Relaxed crystal structures

NiV11O18 (P1), relaxed in HSE06:
{"group": "P1", "cell": {"a": 5.433, "b": 7.406, "c": 8.674, "alpha": 113.07, "beta": 105.28, "gamma": 96.46}, "sites": [["Ni", "1a", 0.0078, -0.0047, -0.0057], ["V", "1a", 0.2589, 0.3627, 0.3298], ["V", "1a", 0.2633, 0.8687, 0.3305], ["V", "1a", 0.3365, 0.334, 0.6711], ["V", "1a", 0.3358, 0.8311, 0.665], ["V", "1a", 0.608, 0.7122, 0.0034], ["V", "1a", 0.6033, 0.1949, 0.9982], ["V", "1a", 0.667, 0.6642, 0.3345], ["V", "1a", 0.6625, 0.1695, 0.3393], ["V", "1a", 0.9327, 0.533, 0.6678], ["V", "1a", 0.9325, 0.0284, 0.6648], ["V", "1a", 1.0016, 0.4981, 0.9989], ["O", "1a", -0.0029, 0.3078, 0.1029], ["O", "1a", 0.0312, 0.3316, 0.7642], ["O", "1a", 0.0285, 0.3291, 0.4639], ["O", "1a", 0.2327, 0.0282, 0.5623], ["O", "1a", 0.2453, 0.0362, 0.8644], ["O", "1a", 0.267, 0.0633, 0.2343], ["O", "1a", 0.3468, 0.6425, 0.7771], ["O", "1a", 0.3702, 0.6625, 0.1222], ["O", "1a", 0.361, 0.6633, 0.4264], ["O", "1a", 0.5601, 0.37, 0.5384], ["O", "1a", 0.567, 0.3628, 0.2318], ["O", "1a", 0.5956, 0.4008, 0.9018], ["O", "1a", 0.6694, 0.9702, 0.434], ["O", "1a", 0.6801, 0.977, 0.0948], ["O", "1a", 0.6992, 0.9996, 0.791], ["O", "1a", 0.8931, 0.6906, 0.8954], ["O", "1a", 0.8916, 0.7024, 0.1992], ["O", "1a", 0.9275, 0.7206, 0.5616]]}

VO (Pmmn), relaxed in HSEsol:
{"group": "Pmmn", "origin": 2, "cell": {"a": 3.113, "b": 4.216, "c": 2.893}, "sites": [["V", "2a", 0.25, 0.25, 0.2082], ["O", "2b", 0.25, 0.75, 0.2877]]}

NbV7O8 (I-42m), relaxed in HSE06:
{"group": "I-42m", "cell": {"a": 6.083, "c": 8.652}, "sites": [["Nb", "2a", 0, 0, 0], ["V", "2b", 0, 0, 0.5], ["V", "4c", 0, 0.5, 0], ["V", "8i", 0.2464, 0.2464, 0.2287], ["O", "4d", 0, 0.5, 0.25], ["O", "4e", 0, 0, 0.257], ["O", "8i", 0.2431, 0.2431, 0.4801]]}

VO (R-3m), relaxed in HSE06:
{"group": "R-3m", "cell": {"a": 3.032, "c": 23.81}, "sites": [["V", "3b", 0, 0, 0.5], ["V", "6c", 0, 0, 0.3874], ["O", "3a", 0, 0, 0], ["O", "6c", 0, 0, 0.223]]}

VO (Pbcm), relaxed in HSE06:
{"group": "Pbcm", "cell": {"a": 2.919, "b": 5.235, "c": 10.312}, "sites": [["V", "8e", 0.7796, 0.0765, 0.1243], ["O", "4c", 0.2772, 0.25, 0], ["O", "4d", 0.7251, 0.4035, 0.25]]}

VO (P63/mmc), relaxed in HSE06:
{"group": "P6_3/mmc", "cell": {"a": 3.037, "c": 9.99}, "sites": [["V", "4f", "1/3", "2/3", 0.6248], ["O", "2a", 0, 0, 0], ["O", "2c", "1/3", "2/3", 0.25]]}
